Relaxed structures: amorphous SiO2/HfO2 with an oxide layer of 75% Te and 25% Al

Each slab has the added oxide between SiO2 below and HfO2 above. Learned potentials melted, quenched and relaxed it. DFT then relaxed only its middle, for up to 12 steps.

A slab (Al2Hf24O111Si24Te6), relaxed in r2SCAN:
167
Lattice="10.5 0 0 0 10.5 0 0 0 30" pbc="T T F"
O 7.251 0.693 5.479
O 0.292 7.362 5.51
O 4.544 0.043 5.563
O 1.915 9.595 5.635
O 9.718 9.804 5.595
O 3.735 7.748 5.704
O 0.119 4.393 5.928
O 5.562 2.706 5.953
Si 5.759 1.071 6.116
Si 0.486 8.895 6.079
Si 3.477 9.357 6.085
Si 8.717 0.44 6.211
O 9.642 1.796 6.209
O 4.323 5.068 6.209
Si 0.344 5.976 6.406
Si 3.5 6.407 6.666
Si 5.507 4.121 6.825
Si 10.071 3.192 6.922
O 1.92 6.02 6.884
O 6.832 5.11 6.956
O 9.479 6.137 7.336
O 5.866 0.78 7.712
O 8.721 3.647 7.686
O 0.529 8.757 7.713
O 3.595 9.379 7.713
O 8.28 10.356 7.682
Si 8.234 5.179 7.823
O 0.654 3.058 8.138
O 4.152 6.838 8.093
O 6.113 8.684 8.099
O 5.189 3.599 8.333
Si 6.819 10.139 8.366
Si 4.563 8.34 8.517
O 0.574 0.648 8.71
Si 0.458 9.596 9.086
Si 1.237 2.08 9.252
O 2.881 2.314 9.381
O 7.855 5.442 9.36
Si 4.379 3.035 9.639
O 9.64 9.034 9.901
O 6.919 10.427 9.934
O 4.452 8.656 10.084
O 1.687 9.282 10.107
O 5.444 2.036 10.359
O 8.215 2.083 10.643
O 0.438 2.497 10.595
O 4.204 4.266 10.667
Si 6.804 1.299 10.795
Si 8.042 5.388 10.968
O 8.641 6.852 11.318
Si 9.354 8.296 11.339
Si 9.531 2.713 11.384
O 9.152 4.298 11.473
Si 4.422 8.225 11.639
O 6.6 5.068 11.662
O 4.533 6.644 11.676
Si 1.568 9.18 11.726
Si 4.946 5.097 11.859
O 0.321 8.172 12.055
O 8.332 9.257 12.133
O 1.19 0.133 12.324
O 6.666 0.817 12.335
O 3.001 8.689 12.284
O 5.66 8.903 12.442
O 9.841 1.987 12.804
Si 6.968 9.794 12.781
O 4.409 4.597 13.283
Si 0.362 0.91 13.488
O 10.029 10.224 14.281
O 7.189 9.798 14.399
O 1.46 1.576 14.456
O 8.943 6.863 14.549
Te 6.942 6.77 14.605
O 4.832 6.885 14.762
Te 3.484 5.437 14.948
O 6.882 4.966 15.043
Te 10.43 5.893 15.266
O 8.553 1.641 15.353
Te 4.537 0.685 15.541
O 1.914 3.906 15.613
Te 8.634 10.342 15.591
O 9.478 4.369 15.653
O 4.489 4.037 15.822
O 4.113 9.406 15.823
Si 1.633 2.357 15.907
O 6.631 7.462 16.402
Al 4.812 7.895 16.493
O 6.058 0.753 16.559
O 3.018 1.567 16.602
Al 9.063 2.948 16.558
O 0.242 2.018 16.71
O 3.541 6.627 16.791
O 10.419 6.89 16.792
O 7.198 2.981 16.883
Te 6.031 4.434 16.906
O 5.052 3.168 18.268
O 9.153 3.237 18.328
O 5.054 8.297 18.289
O 8.562 0.658 18.497
O 8.497 5.798 18.627
O 1.577 8.2 18.596
O 8.558 8.318 18.558
O 1.619 0.476 18.714
Hf 6.721 1.65 18.67
O 1.665 2.992 18.652
O 1.56 5.705 18.706
O 4.982 0.596 18.766
O 5.121 5.839 18.824
Hf 3.204 6.928 18.881
Hf 10.324 7.046 18.87
Hf 6.896 7.09 18.937
Hf 3.264 1.744 18.955
Hf 10.482 1.811 18.969
O 6.918 3.212 19.98
Hf 8.675 4.383 20.072
Hf 1.579 9.548 20.135
Hf 5.035 9.596 20.13
Hf 8.584 9.689 20.075
Hf 1.615 4.349 20.167
Hf 5.138 4.373 20.176
O 3.385 8.427 20.322
O 6.767 8.48 20.349
O 3.468 3.18 20.372
O 10.298 8.485 20.356
O 6.851 0.509 20.488
O 10.375 3.18 20.485
O 10.309 5.739 20.546
O 3.306 0.466 20.614
O 10.284 0.477 20.555
O 3.321 5.701 20.59
O 6.894 5.73 20.606
O 5.091 4.579 22.25
O 1.593 9.832 22.249
O 8.588 9.831 22.248
O 1.591 4.581 22.252
O 8.588 4.581 22.253
O 5.089 9.828 22.251
O 1.591 1.858 22.445
O 5.09 1.855 22.445
O 8.589 1.857 22.444
O 1.589 7.106 22.443
O 5.09 7.104 22.445
O 8.589 7.106 22.444
Hf 3.339 0.741 22.736
Hf 6.839 0.741 22.735
Hf 10.34 0.743 22.732
Hf 3.339 5.99 22.733
Hf 6.839 5.99 22.736
Hf 10.339 5.992 22.736
Hf 1.591 3.326 23.836
Hf 5.091 3.325 23.834
Hf 8.59 3.326 23.835
Hf 1.591 8.576 23.832
Hf 5.09 8.574 23.834
Hf 8.59 8.577 23.832
O 3.341 4.617 24.207
O 6.838 4.617 24.208
O 10.34 4.62 24.209
O 3.339 9.867 24.208
O 6.84 9.867 24.207
O 10.339 9.87 24.201
O 3.34 2.176 24.262
O 6.841 2.176 24.261
O 10.34 2.178 24.26
O 3.339 7.426 24.258
O 6.84 7.426 24.261
O 10.34 7.429 24.26

A slab (Al2Hf24O111Si24Te6), relaxed in r2SCAN:
167
Lattice="10.5 0 0 0 10.5 0 0 0 30" pbc="T T F"
O 6.674 5.241 5.397
O 9.338 4.465 5.537
O 5.724 2.921 5.641
O 8.583 6.984 5.626
O 5.652 0.36 5.77
O 0.932 2.723 5.913
O 3.814 4.537 5.852
O 0.122 8.522 5.868
O 7.84 9.416 5.864
Si 8.158 5.497 6.026
O 5.369 8.294 6.017
O 1.144 0.239 6.111
Si 5.435 4.437 6.095
O 3.397 1.702 6.204
O 3.029 6.829 6.233
Si 9.041 8.372 6.282
Si 5.002 1.686 6.387
Si 6.322 9.556 6.431
Si 0.051 3.935 6.491
Si 1.845 1.586 6.614
O 1.177 5.092 6.713
Si 1.333 9.261 6.715
Si 2.759 5.348 6.814
Si 4.019 7.942 6.849
O 2.973 9.179 6.758
O 5.596 4.886 7.658
O 8.157 5.403 7.654
O 5.412 1.902 7.932
O 9.838 3.473 7.886
O 8.956 8.503 7.904
O 6.14 9.698 8.048
O 1.737 1.59 8.233
O 4.577 7.365 8.285
O 0.969 8.95 8.272
O 3.217 5.222 8.397
Si 8.679 4.283 8.704
Si 4.744 5.787 8.711
Si 9.995 9.21 8.917
O 9.903 0.354 8.966
O 7.448 3.324 9.162
Si 6.104 2.42 9.303
Si 0.772 1.155 9.454
Si 5.642 9.807 9.562
O 4.083 9.571 9.799
O 9.367 4.897 10.035
O 1.857 0.18 10.095
O 6.355 0.894 10.069
O 5.252 5.673 10.212
O 5.02 3.107 10.268
O 9.91 8.554 10.35
O 0.394 2.303 10.496
O 6.483 9.175 10.795
Si 2.78 9.679 10.854
Si 4.87 4.446 11.238
O 1.923 8.381 11.286
Si 6.928 0.049 11.607
Si 9.825 5.185 11.594
Si 0.311 8.142 11.649
O 0.19 6.534 11.728
O 3.408 4.622 11.8
O 8.442 0.011 11.951
O 0.693 0.424 12.243
Si 0.507 2.113 12.158
O 0.411 4.102 12.216
O 3.487 10.274 12.183
O 6.02 4.269 12.358
O 8.419 5.314 12.374
O 5.958 0.553 12.759
O 2.06 2.419 12.762
Al 2.114 4.207 12.884
O 10.16 8.868 12.925
Si 9.767 0.133 13
Te 4.069 1.383 12.959
O 9.653 1.931 13.04
Si 7.029 5.257 13.176
O 6.202 6.682 13.177
Te 5.854 8.122 14.381
O 2.56 4.613 14.497
O 7.718 8.388 14.525
O 9.415 0.018 14.625
O 3.768 0.654 14.591
O 7.229 4.749 14.684
O 9.981 5.643 14.886
Te 9.251 8.908 15.611
Te 8.747 4.83 15.927
O 5.531 7.152 15.922
Te 1.86 4.49 16.275
O 5.521 9.743 16.458
Te 4.395 0.814 16.642
O 2.918 3.039 16.944
O 2.729 6.021 16.893
O 8.221 6.346 16.895
O 8.361 9.785 16.931
O 2.957 10.199 16.956
Al 5.464 8.214 17.348
O 6.746 8.075 18.538
O 4.212 8.056 18.584
O 4.231 1.078 18.692
O 6.883 1.16 18.749
O 1.554 4.564 18.727
O 6.868 4.514 18.773
O 9.34 4.547 18.784
O 1.653 8.113 18.776
O 1.693 1.126 18.885
O 9.366 1.157 18.855
O 9.286 8.085 18.896
O 4.063 4.618 18.952
Hf 2.754 6.308 19.004
Hf 8.087 6.304 19.023
Hf 8.141 9.919 19.034
Hf 2.772 2.897 19.116
Hf 2.695 9.844 19.061
Hf 8.036 2.838 19.23
Hf 0.234 1.114 20.339
Hf 5.515 1.079 20.319
Hf 0.181 4.606 20.316
Hf 5.485 4.601 20.309
Hf 0.207 8.083 20.317
Hf 5.444 8.075 20.337
O 6.601 9.794 20.45
O 1.325 6.322 20.5
O 6.595 6.387 20.465
O 1.325 2.9 20.595
O 1.293 9.835 20.568
O 4.075 2.74 20.73
O 6.601 2.826 20.655
O 4.04 6.468 20.725
O 4.041 9.813 20.675
O 9.297 2.869 20.805
O 9.294 6.3 20.75
O 9.293 9.88 20.756
O 5.194 1.086 22.433
O 10.446 1.095 22.437
O 5.189 4.589 22.428
O 10.44 4.603 22.434
O 5.196 8.085 22.435
O 10.448 8.109 22.444
O 2.665 1.093 22.629
O 7.915 1.093 22.633
O 2.659 4.592 22.62
O 7.912 4.599 22.627
O 2.666 8.095 22.632
O 7.918 8.098 22.639
Hf 3.776 2.843 22.909
Hf 9.025 2.848 22.914
Hf 3.779 6.342 22.911
Hf 9.03 6.347 22.923
Hf 3.781 9.843 22.916
Hf 9.034 9.848 22.928
Hf 1.192 1.096 24.022
Hf 6.441 1.091 24.02
Hf 1.191 4.596 24.017
Hf 6.437 4.592 24.016
Hf 1.197 8.098 24.027
Hf 6.442 8.09 24.024
O 2.335 2.847 24.439
O 5.14 2.843 24.386
O 7.582 2.844 24.439
O 10.391 2.855 24.388
O 2.341 6.342 24.438
O 5.144 6.335 24.389
O 7.587 6.34 24.448
O 10.399 6.352 24.397
O 2.341 9.848 24.444
O 5.146 9.839 24.393
O 10.397 9.855 24.408
O 7.587 9.844 24.45

A slab (Al2Hf24O111Si24Te6), relaxed in r2SCAN:
167
Lattice="10.5 0 0 0 10.5 0 0 0 30" pbc="T T F"
O 9.456 5.36 5.433
O 4.896 7.964 5.428
O 6.75 5.894 5.454
O 4.37 0.25 5.729
O 0.571 7.324 5.729
O 1.628 4.806 5.815
O 2.514 9.02 5.83
O 4.18 5.397 5.887
Si 5.356 6.507 6.048
O 6.089 2.103 6.195
O 3.513 2.834 6.174
Si 0.357 5.767 6.168
Si 4.083 9.208 6.153
O 0.042 10.028 6.183
Si 8.049 5.33 6.259
Si 1.043 8.726 6.389
Si 4.574 1.642 6.547
Si 3.06 4.377 6.487
O 7.927 3.803 6.768
O 8.487 1.21 6.965
Si 7.349 2.369 7.176
Si 9.803 0.37 7.387
O 8.207 6.273 7.58
O 5.62 6.753 7.63
O 4.476 9.098 7.734
O 0.142 5.611 7.789
O 1.114 8.47 7.982
O 0.369 1.413 8.091
O 2.906 4.525 8.111
O 4.504 1.344 8.152
O 9.441 9.755 8.516
Si 4.758 7.742 8.568
O 6.78 2.412 8.712
Si 9.351 6.058 8.694
O 3.315 7.041 8.734
Si 0.017 8.71 9.139
Si 5.447 1.762 9.341
Si 3.085 5.567 9.354
O 9.683 7.429 9.489
Si 0.543 1.575 9.758
O 5.49 8.059 9.947
O 0.777 3.123 10.048
O 5.568 0.375 10.139
O 8.957 5.316 10.061
O 4.786 2.864 10.296
O 1.84 5.391 10.376
O 4.359 5.42 10.369
O 0.861 9.001 10.429
O 1.837 0.776 10.469
O 9.716 1.115 10.628
Si 1.435 4.047 11.195
O 7.857 7.987 11.22
Al 8.957 6.632 11.353
Si 6.296 8.049 11.354
Si 1.745 9.914 11.368
Si 5.829 0.408 11.725
O 7.258 1.109 11.816
Si 4.273 2.895 11.82
O 2.683 3.2 11.847
Si 8.794 1.534 11.911
Si 4.649 5.686 11.946
O 3.008 9.03 11.929
O 8.789 3.11 12.118
O 5.864 6.699 12.157
O 10.286 7.584 12.225
O 5.84 9.38 12.218
O 4.729 1.432 12.429
O 0.497 4.421 12.43
O 4.916 4.199 12.583
O 3.405 6.461 12.678
O 8.659 5.651 12.791
O 0.924 10.157 12.76
Si 9.456 4.301 12.992
Si 3.08 7.958 13.189
O 9.265 0.792 13.291
Te 0.021 8.69 13.65
O 1.688 7.865 14.041
O 4.187 8.454 14.303
O 9.545 3.793 14.539
Te 8.856 1.3 15.139
Te 2.014 1.65 15.134
O 4.001 1.808 15.195
O 8.072 10.105 15.431
O 2.357 10.28 15.47
O 0.097 0.773 15.561
Te 5.467 3.105 15.706
Te 4.076 9.471 15.913
O 7.178 4.457 16.09
Te 8.987 4.684 16.383
O 6.312 1.826 16.796
O 2.028 2.438 16.808
Al 7.835 9.078 16.826
O 9.139 7.905 16.943
O 3.098 8.215 16.884
O 9.519 2.939 16.968
O 6.136 8.559 17.135
O 4.688 3.728 17.302
O 8.277 9.81 18.384
O 8.72 4.721 18.458
O 4.168 1.102 18.59
O 0.661 6.539 18.619
Hf 5.72 2.549 18.736
O 4.264 6.419 18.667
Hf 2.449 7.561 18.69
O 0.544 1.287 18.776
Hf 2.363 2.286 18.758
Hf 9.546 8.017 18.869
O 7.692 1.935 19.015
O 7.633 7.107 19.043
Hf 5.762 7.857 18.965
Hf 9.551 2.809 19.06
O 1.045 8.987 19.13
O 1.042 3.751 19.228
O 3.784 8.793 19.587
O 3.737 3.443 19.732
O 6.175 4.255 19.796
Hf 7.784 0.193 20.145
O 6.13 9.469 20.129
Hf 7.796 5.424 20.192
Hf 0.528 0.023 20.311
Hf 4.339 0.059 20.305
Hf 4.363 5.229 20.273
Hf 0.544 5.357 20.281
O 9.367 9.371 20.52
O 2.44 1.03 20.639
O 2.451 6.318 20.614
O 5.869 1.423 20.692
O 9.387 4.108 20.678
O 9.52 6.688 20.704
O 9.486 1.404 20.764
O 5.902 6.588 20.785
O 0.706 0.175 22.391
O 4.215 0.175 22.392
O 7.706 0.174 22.395
O 0.706 5.425 22.391
O 4.213 5.426 22.393
O 7.706 5.423 22.395
O 0.705 2.699 22.584
O 4.208 2.7 22.586
O 7.705 2.698 22.592
O 0.707 7.95 22.583
O 7.708 7.949 22.589
O 4.21 7.95 22.587
Hf 2.457 1.586 22.875
Hf 5.956 1.583 22.88
Hf 9.455 1.584 22.878
Hf 2.458 6.836 22.875
Hf 5.958 6.833 22.879
Hf 9.456 6.835 22.877
Hf 0.707 4.17 23.973
Hf 4.207 4.17 23.976
Hf 7.706 4.169 23.978
Hf 0.709 9.42 23.974
Hf 4.211 9.42 23.976
Hf 7.709 9.419 23.978
O 2.458 0.212 24.344
O 2.456 5.462 24.345
O 9.455 5.462 24.349
O 5.958 0.21 24.354
O 9.457 0.212 24.351
O 2.455 3.022 24.399
O 5.954 3.019 24.406
O 9.457 3.021 24.403
O 5.957 5.46 24.352
O 2.458 8.272 24.401
O 5.959 8.269 24.405
O 9.46 8.271 24.401

A slab (Al2Hf24O111Si24Te6), relaxed in r2SCAN:
167
Lattice="10.5 0 0 0 10.5 0 0 0 30" pbc="T T F"
O 3.771 7.743 5.427
O 9.585 5.311 5.531
O 9.933 0.17 5.705
O 9.465 2.635 5.654
O 1.26 6.575 5.704
O 5.697 9.625 5.708
O 1.648 9.165 5.805
O 7.476 1.032 6.068
Si 2.315 7.725 6.123
O 9.752 8.157 6.084
O 6.062 6.858 6.198
Si 5.131 8.196 6.214
Si 10.224 6.617 6.269
Si 9.016 1.282 6.421
O 4.958 1.707 6.404
Si 0.182 9.459 6.421
Si 6.038 0.501 6.531
Si 9.757 3.975 6.459
O 5.662 4.224 6.773
O 0.708 3.971 7.176
Si 4.71 3.021 7.342
O 3.136 3.356 7.37
Si 5.891 5.716 7.372
O 8.655 4.036 7.647
O 2.402 7.455 7.734
O 9.818 6.382 7.84
O 4.741 8.423 7.785
O 9.345 1.273 8.042
O 0.458 9.829 7.997
O 6.136 0.165 8.09
Si 1.774 3.389 8.241
O 4.539 5.926 8.264
O 7.151 5.95 8.361
Si 8.667 5.42 8.481
Si 3.788 7.325 8.54
O 1.317 1.88 8.672
Si 0.189 0.711 8.831
O 5.104 2.772 8.887
O 1.993 4.308 9.57
Si 6.251 10.432 9.731
O 9.166 5.071 9.963
O 3.543 7.609 10.093
O 7.619 9.633 10.248
O 10.346 0.565 10.347
O 4.826 9.785 10.284
Si 5.131 2.476 10.48
O 9.375 7.608 10.519
O 6.278 1.33 10.558
O 1.988 9.536 10.783
Si 3.547 9.009 10.903
Si 2.022 4.746 11.143
Si 9.711 6.099 11.074
O 3.729 1.955 11.197
O 5.585 3.851 11.176
Si 8.625 8.837 11.296
O 0.794 5.818 11.378
Si 0.716 10.321 11.472
O 3.462 5.386 11.616
O 1.782 3.453 12.09
O 9.949 9.491 12.104
Si 4.979 4.981 12.174
O 6.048 6.226 12.179
O 8.753 5.902 12.35
O 1.419 0.909 12.401
Si 2.59 2.066 12.4
O 7.658 8.27 12.475
O 3.766 8.812 12.521
Si 7.438 6.702 12.887
O 4.861 4.428 13.65
Te 2.678 7.877 13.815
O 3.186 1.924 13.858
O 6.078 1.895 14.121
O 7.513 6.514 14.488
O 9.395 4.539 14.678
O 4.184 7.293 14.696
Al 5.576 3.413 14.875
O 2.19 9.298 14.929
Te 6.517 0.357 15.036
O 8.353 0.789 15.005
Si 8.091 5.273 15.395
Al 2.965 2.273 15.54
Te 10.108 1.466 15.581
O 6.878 4.274 15.653
O 1.339 2.945 15.775
O 4.311 3.184 16.034
Te 0.173 4.58 16.238
Te 4.215 5.785 16.307
O 2.722 0.87 16.648
O 5.923 0.812 16.723
O 9.535 2.961 16.695
O 8.982 5.808 16.725
O 2.589 6.681 16.849
Te 3.134 9.517 16.895
O 5.642 6.786 16.953
O 9.998 0.398 17.074
O 1.704 9.582 18.107
O 0.407 4.79 18.309
O 4.119 5.14 18.38
O 4.156 10.294 18.549
O 7.534 2.425 18.682
O 7.488 5.156 18.749
O 7.638 7.654 18.74
O 7.604 10.422 18.67
Hf 9.2 1.215 18.808
O 0.671 2.061 18.826
O 4.091 2.303 18.776
O 0.538 7.345 18.791
Hf 5.906 1.102 18.869
Hf 9.228 6.277 18.907
Hf 2.377 6.421 18.928
O 4.055 7.645 18.889
Hf 2.446 1.117 19.027
Hf 5.899 6.438 18.995
O 9.648 10.157 20.038
Hf 0.562 3.649 20.152
Hf 4.093 3.76 20.165
Hf 7.528 3.774 20.208
O 2.288 4.867 20.216
Hf 0.673 8.85 20.186
Hf 7.674 9.043 20.171
Hf 4.144 9.057 20.286
O 5.715 4.944 20.442
O 9.4 4.903 20.383
O 5.849 10.206 20.396
O 2.338 10.201 20.47
O 5.857 2.402 20.623
O 9.306 2.387 20.6
O 2.372 2.405 20.675
O 2.339 7.616 20.677
O 5.908 7.703 20.663
O 9.349 7.67 20.659
O 0.599 3.544 22.316
O 4.105 3.543 22.31
O 7.603 3.545 22.313
O 0.604 8.795 22.326
O 4.106 8.796 22.326
O 7.608 8.798 22.328
O 0.604 1.018 22.514
O 4.104 1.016 22.513
O 7.604 1.017 22.521
O 0.605 6.269 22.514
O 4.105 6.27 22.509
O 7.604 6.272 22.515
Hf 2.354 2.134 22.796
Hf 5.854 2.132 22.798
Hf 9.353 2.135 22.802
Hf 2.356 7.386 22.807
Hf 5.855 7.387 22.806
Hf 9.355 7.388 22.808
Hf 0.604 4.798 23.9
Hf 4.104 4.796 23.895
Hf 7.602 4.796 23.898
Hf 7.604 10.049 23.913
Hf 0.604 10.051 23.909
Hf 4.103 10.051 23.91
O 2.354 0.701 24.331
O 5.851 0.698 24.334
O 9.355 0.7 24.335
O 2.355 3.505 24.266
O 5.853 3.503 24.267
O 9.35 3.505 24.273
O 2.356 5.945 24.328
O 5.852 5.944 24.327
O 9.354 5.945 24.328
O 2.354 8.757 24.28
O 5.856 8.755 24.282
O 9.357 8.757 24.284

A slab (Al2Hf24O111Si24Te6), relaxed in r2SCAN:
167
Lattice="10.5 0 0 0 10.5 0 0 0 30" pbc="T T F"
O 0.125 0.099 5.379
O 0.422 7.996 5.437
O 2.744 9.601 5.586
O 8.546 9.056 5.683
O 8.246 1.367 5.804
Si 1.164 9.407 5.845
O 8.871 6.288 5.946
O 7.656 3.997 5.988
Si 9.131 0.048 6.086
Si 9.46 7.758 6.167
O 4.395 0.877 6.536
O 6.388 6.367 6.523
O 4.925 8.612 6.601
Si 7.702 5.45 6.722
Si 7.792 2.586 6.793
Si 3.871 9.848 6.771
O 3.899 6.18 7.243
O 3.931 3.467 7.347
Si 5.206 7.167 7.284
O 6.352 2.299 7.447
O 1.158 9.436 7.457
Si 4.771 2.083 7.579
O 9.299 10.493 7.715
O 9.624 7.905 7.802
O 8.867 2.793 8.004
Si 3.706 4.853 8.179
O 7.91 5.144 8.328
Si 10.282 9.322 8.263
O 3.472 9.816 8.359
O 5.641 7.363 8.849
O 2.251 5.004 8.878
O 4.45 1.598 9.092
Si 8.786 3.986 9.115
O 10.34 4.383 9.086
O 4.816 5.025 9.424
Si 4.093 0.081 9.64
O 1.936 2.578 9.715
Si 1.253 4.065 9.75
O 10.358 9.435 9.88
Si 5.009 6.519 10.09
O 7.821 8.897 10.297
O 5.303 9.747 10.362
O 8.19 3.98 10.574
O 3.558 6.872 10.733
O 2.955 0.336 10.76
Si 9.274 9.046 11.027
Si 2.314 1.781 11.103
Si 6.405 8.744 11.06
O 6.012 7.155 11.228
O 0.902 4.235 11.344
O 9.658 7.649 11.736
O 6.617 2.585 11.81
O 0.912 1.663 11.906
O 3.35 2.596 12.081
Si 7.9 3.562 12.097
O 9.056 10.17 12.205
Si 3.13 6.813 12.309
O 1.534 6.824 12.353
Si 0.394 3.12 12.452
O 6.646 9.274 12.603
O 9.295 2.943 12.651
Te 5.546 1.505 12.95
O 3.702 5.492 13.045
Si 0.074 7.074 12.956
O 7.506 4.752 13.12
O 3.724 8.149 13.057
Si 7.892 10.09 13.348
O 9.915 5.669 13.492
O 7.205 1.026 13.777
O 1.228 3.49 13.768
Hf 3.28 3.707 13.809
O 5.146 2.869 14.122
O 0.134 8.129 14.166
Si 8.491 5.393 14.274
Te 4.837 8.125 14.633
O 8.329 9.514 14.748
O 8.037 6.811 14.871
O 4.705 9.92 14.957
O 2.894 2.263 15.377
O 8.562 4.352 15.537
O 2.544 4.808 15.66
Hf 9.393 8.129 15.691
O 3.47 7.513 15.802
Te 1.532 3.193 16.224
O 0.559 6.686 16.404
Al 2.316 6.399 16.496
O 1.065 0.65 16.882
O 6.523 8.451 16.943
Te 6.417 0.514 17.027
O 6.551 2.401 17
O 9.326 1.759 17.102
Hf 8.283 3.393 17.234
O 9.633 9.486 17.214
Te 2.75 10.288 17.245
O 8.74 6.857 17.437
Si 10.103 0.445 17.674
Al 10.3 6.071 17.831
O 2.323 3.153 17.905
Te 6.889 6.937 17.869
O 2.134 8.661 17.922
O 4.923 0.412 18.201
O 9.883 4.428 18.232
O 2.439 5.945 18.246
O 7.58 0.38 18.523
O 2.598 0.497 19.025
O 7.584 3.971 19.158
O 10.325 0.643 19.294
O 0.33 6.864 19.292
O 4.422 7.634 19.386
O 4.523 3.974 19.485
Hf 2.591 4.317 19.529
O 7.456 7.683 19.541
Hf 2.379 7.59 19.713
Hf 4.411 0.6 20.295
O 0.899 3.559 20.321
Hf 9.541 4.009 20.329
Hf 7.593 0.572 20.455
Hf 6.073 3.958 20.539
Hf 9.545 7.725 20.527
Hf 1.321 0.356 20.615
O 5.985 1.865 20.633
O 0.798 8.91 20.615
O 5.982 9.777 20.71
Hf 5.699 7.719 20.787
O 2.747 5.947 20.888
O 2.998 1.922 20.992
O 8.576 2.33 21.006
O 8.951 5.829 20.999
O 3.167 9.499 20.972
O 6.159 5.835 21.086
O 8.584 9.413 21.058
O 4.593 0.573 22.611
O 9.845 0.574 22.622
O 4.593 4.08 22.616
O 9.844 4.076 22.624
O 4.592 7.572 22.613
O 9.845 7.571 22.623
O 2.066 0.573 22.809
O 7.317 0.574 22.812
O 2.063 4.076 22.803
O 7.318 4.075 22.813
O 2.063 7.57 22.809
O 7.317 7.574 22.815
Hf 3.182 2.325 23.091
Hf 8.435 2.324 23.103
Hf 3.183 5.824 23.095
Hf 8.435 5.826 23.107
Hf 3.181 9.322 23.093
Hf 8.433 9.324 23.105
Hf 0.6 0.572 24.204
Hf 5.843 0.573 24.197
Hf 0.601 4.073 24.204
Hf 5.847 4.074 24.2
Hf 0.598 7.571 24.207
Hf 5.842 7.574 24.201
O 1.748 2.326 24.62
O 4.55 2.325 24.565
O 6.991 2.324 24.624
O 9.805 2.324 24.578
O 1.747 5.819 24.627
O 4.549 5.833 24.574
O 6.991 5.822 24.628
O 9.802 5.83 24.583
O 1.748 9.321 24.626
O 4.55 9.325 24.566
O 6.992 9.324 24.629
O 9.806 9.325 24.576
